Relaxed surfaces of InCu2O4 (R-3m)

Miller indices refer to the conventional cell with roughly a = 3.4 Å, c = 24.6 Å. A slab's termination, or an adsorbate's site, needn't be the most stable one. Unless it was free, the lattice is the bulk crystal's, which may come from another functional.

A (10-11) slab (16 Cu, 8 In and 32 O atoms), relaxed in r2SCAN:
56
Lattice="3.3936 0 0 0 16.1436 0 0 0 24.7103" pbc="T T F"
O 0 7.605 7.248
O 1.697 15.677 7.248
Cu 0 5.794 7.601
Cu 1.697 13.866 7.601
O 0 3.952 7.734
O 1.697 12.024 7.734
In 0 0.492 8.1
In 1.697 8.563 8.1
O 1.697 5.771 8.23
O 0 13.843 8.23
Cu 1.697 3.69 8.53
Cu 0 11.762 8.53
O 1.697 1.772 8.762
O 0 9.844 8.762
O 1.697 7.99 10.153
O 0 16.062 10.153
Cu 1.697 6.072 10.338
Cu 0 14.144 10.338
O 1.697 4.116 10.461
O 0 12.187 10.461
In 1.697 1.096 10.913
In 0 9.168 10.913
O 0 5.998 11.275
O 1.697 14.07 11.275
Cu 0 4.075 11.515
Cu 1.697 12.147 11.515
O 0 2.181 11.764
O 1.697 10.253 11.764
O 1.697 0.265 12.975
O 0 8.337 12.975
Cu 0 6.463 13.223
Cu 1.697 14.535 13.223
O 0 4.549 13.442
O 1.697 12.62 13.442
In 0 1.359 13.804
In 1.697 9.43 13.804
O 1.697 6.407 14.217
O 0 14.479 14.217
Cu 1.697 4.449 14.359
Cu 0 12.52 14.359
O 1.697 2.548 14.554
O 0 10.62 14.554
O 0 0.7 15.947
O 1.697 8.772 15.947
Cu 1.697 6.852 16.171
Cu 0 14.923 16.171
O 1.697 4.769 16.494
O 0 12.84 16.494
In 1.697 1.982 16.614
In 0 10.054 16.614
O 0 6.584 16.926
O 1.697 14.656 16.926
Cu 0 4.741 17.1
Cu 1.697 12.813 17.1
O 0 2.931 17.469
O 1.697 11.003 17.469
